Relaxed crystal structures

Rb2KInF6 (Fm-3m), relaxed in HSE06:
{"group": "Fm-3m", "cell": {"a": 9.205}, "sites": [["Rb", "8c", 0.25, 0.25, 0.25], ["K", "4a", 0, 0, 0], ["In", "4b", 0.5, 0.5, 0.5], ["F", "24e", 0.2747, 0, 0]]}

In2SiF6 (Fm-3m), relaxed in HSE06:
{"group": "Fm-3m", "cell": {"a": 8.626}, "sites": [["In", "8c", 0.25, 0.25, 0.25], ["Si", "4a", 0, 0, 0], ["F", "24e", 0.1967, 0, 0]]}

InF3 (R-3c), relaxed in HSE06:
{"group": "R-3c", "cell": {"a": 5.638, "c": 14.362}, "sites": [["In", "6b", 0, 0, 0], ["F", "18e", 0.5842, 0, 0.25]]}

TlBaInF6 (F-43m), relaxed in HSE06:
{"group": "F-43m", "cell": {"a": 8.569}, "sites": [["Tl", "4c", 0.25, 0.25, 0.25], ["Ba", "4d", 0.75, 0.75, 0.75], ["In", "4a", 0, 0, 0], ["F", "24f", 0.24, 0, 0]]}

InBF4 (F-43m), relaxed in HSE06:
{"group": "F-43m", "cell": {"a": 7.557}, "sites": [["In", "4b", 0.5, 0.5, 0.5], ["B", "4a", 0, 0, 0], ["F", "16e", 0.1068, 0.1068, 0.1068]]}

Rb2NaInF6 (Fm-3m), relaxed in HSE06:
{"group": "Fm-3m", "cell": {"a": 8.746}, "sites": [["Rb", "8c", 0.25, 0.25, 0.25], ["Na", "4a", 0, 0, 0], ["In", "4b", 0.5, 0.5, 0.5], ["F", "24e", 0.2624, 0, 0]]}
